Relaxed structures: F-43m CdSe(110) on I4/mmm Ba2ZrO4(001)

2 cells of CdSe(110) on 3 of Ba2ZrO4(001), with [1-10] along [010]; the film is strained by +2.6% and −3.2% in the plane and −0.2% along its normal. The learned potential PET-MAD placed the film on the substrate, for up to three pairs of terminations. DFT then relaxed up to 6 Å on each side of the interface, with the rest of the substrate held and the rest of the film rigid, and the same atoms of each slab alone.

The interface (18 Ba, 22 Cd, 36 O, 22 Se and 9 Zr atoms), relaxed in r2SCAN+rVV10:
107
Lattice="4.1816 0 0 0 12.5449 0 0 0 56" pbc="T T F"
O 4.17 0.004 6.962
O 4.17 4.186 6.962
O 4.17 8.368 6.962
Ba 2.094 2.093 7.08
Ba 2.094 6.275 7.08
Ba 2.094 10.457 7.08
Zr 4.179 0.002 9.026
O 4.175 2.093 9.032
O 2.086 4.179 9.03
Zr 4.179 4.184 9.026
O 4.175 6.275 9.032
O 2.086 8.36 9.03
Zr 4.179 8.366 9.026
O 4.175 10.457 9.032
O 2.086 12.542 9.03
Ba 2.088 2.091 11.035
Ba 2.088 6.273 11.035
Ba 2.088 10.455 11.035
O 4.176 0.008 11.177
O 4.176 4.19 11.177
O 4.176 8.371 11.177
O 2.091 2.091 13.639
O 2.091 6.272 13.639
O 2.091 10.454 13.639
Ba 0 0 13.776
Ba 0 4.182 13.776
Ba 0 8.363 13.776
O 2.091 0 15.758
O 0 2.091 15.758
Zr 2.091 2.091 15.758
O 2.091 4.182 15.758
O 0 6.272 15.758
Zr 2.091 6.272 15.758
O 2.091 8.363 15.758
O 0 10.454 15.758
Zr 2.091 10.454 15.758
Ba 0 0 17.741
Ba 0 4.182 17.741
Ba 0 8.363 17.741
O 2.091 2.091 17.877
O 2.091 6.272 17.877
O 2.091 10.454 17.877
O 0.002 4.088 20.292
O 0.002 8.507 20.312
Ba 2.092 2.083 20.514
Ba 2.092 6.247 20.458
Ba 2.092 10.467 20.513
O 0.002 12.524 20.491
O 0.002 6.267 22.29
Zr 0.002 4.179 22.442
O 2.093 4.173 22.415
Zr 0.002 8.334 22.433
O 2.093 8.352 22.404
O 0.002 2.084 22.524
Zr 0.002 0.014 22.586
O 0.002 10.462 22.639
O 2.093 12.531 22.659
Ba 2.093 6.247 24.44
Ba 2.093 10.236 24.444
O 0.003 4.274 24.461
O 0.002 8.207 24.477
Ba 2.093 2.24 24.551
O 0.003 0.239 24.804
Cd 0.005 12.346 26.935
Se 2.097 4.508 27.334
Se 2.096 10.893 27.516
Cd 0.006 5.784 28.086
Se 0.007 1.386 29.259
Cd 2.098 2.938 29.512
Se 0.008 7.808 29.647
Cd 2.099 9.438 29.632
Cd 0.008 0.035 31.547
Se 2.1 4.555 31.623
Cd 0.009 6.162 31.732
Se 2.099 10.972 31.75
Se 0.009 1.47 33.813
Cd 2.099 3.076 33.814
Se 0.009 7.743 33.813
Cd 2.099 9.349 33.814
Se 2.099 4.606 35.97
Cd 0.008 6.213 35.97
Se 2.099 10.879 35.97
Cd 0.008 12.485 35.97
Se 0.009 1.47 38.126
Cd 2.099 3.076 38.127
Se 0.009 7.743 38.126
Cd 2.099 9.349 38.127
Se 2.099 4.606 40.282
Cd 0.008 6.213 40.283
Se 2.099 10.879 40.282
Cd 0.008 12.485 40.283
Se 0.009 1.47 42.438
Cd 2.099 3.076 42.439
Se 0.009 7.743 42.438
Cd 2.099 9.349 42.439
Cd 0.013 6.166 44.533
Cd 0.013 12.439 44.533
Se 2.103 4.558 44.631
Se 2.103 10.831 44.631
Se 0.015 1.456 46.678
Se 0.015 7.729 46.678
Cd 2.108 3.065 46.871
Cd 2.108 9.337 46.871
Cd 0.015 5.738 48.318
Cd 0.015 12.01 48.318
Se 2.107 4.453 49.083
Se 2.107 10.726 49.083

The strained slab of F-43m CdSe(110) alone (22 Cd and 22 Se atoms), relaxed in r2SCAN+rVV10:
44
Lattice="4.1816 0 0 0 12.5449 0 0 0 35.84" pbc="T T F"
Se 2.105 4.463 6.964
Se 2.105 10.735 6.963
Cd 0.013 5.747 7.728
Cd 0.013 12.02 7.728
Cd 2.106 3.075 9.176
Cd 2.106 9.347 9.176
Se 0.013 1.466 9.368
Se 0.013 7.738 9.368
Se 2.101 4.567 11.417
Se 2.101 10.839 11.417
Cd 0.012 6.175 11.512
Cd 0.012 12.447 11.512
Se 0.007 1.479 13.607
Cd 2.097 3.085 13.608
Se 0.007 7.752 13.607
Cd 2.097 9.358 13.608
Se 2.098 4.615 15.764
Cd 0.007 6.221 15.764
Se 2.098 10.888 15.764
Cd 0.007 12.494 15.764
Se 0.007 1.479 17.92
Cd 2.097 3.085 17.921
Se 0.007 7.752 17.92
Cd 2.097 9.358 17.921
Se 2.098 4.615 20.076
Cd 0.007 6.221 20.077
Se 2.098 10.888 20.076
Cd 0.007 12.494 20.077
Se 0.007 1.479 22.232
Cd 2.097 3.085 22.233
Se 0.007 7.752 22.232
Cd 2.097 9.358 22.233
Cd 0.012 6.175 24.327
Cd 0.012 12.448 24.327
Se 2.101 4.567 24.425
Se 2.101 10.84 24.425
Se 0.014 1.465 26.472
Se 0.014 7.738 26.472
Cd 2.106 3.074 26.665
Cd 2.106 9.346 26.665
Cd 0.014 5.747 28.112
Cd 0.014 12.019 28.112
Se 2.105 4.462 28.877
Se 2.105 10.734 28.877
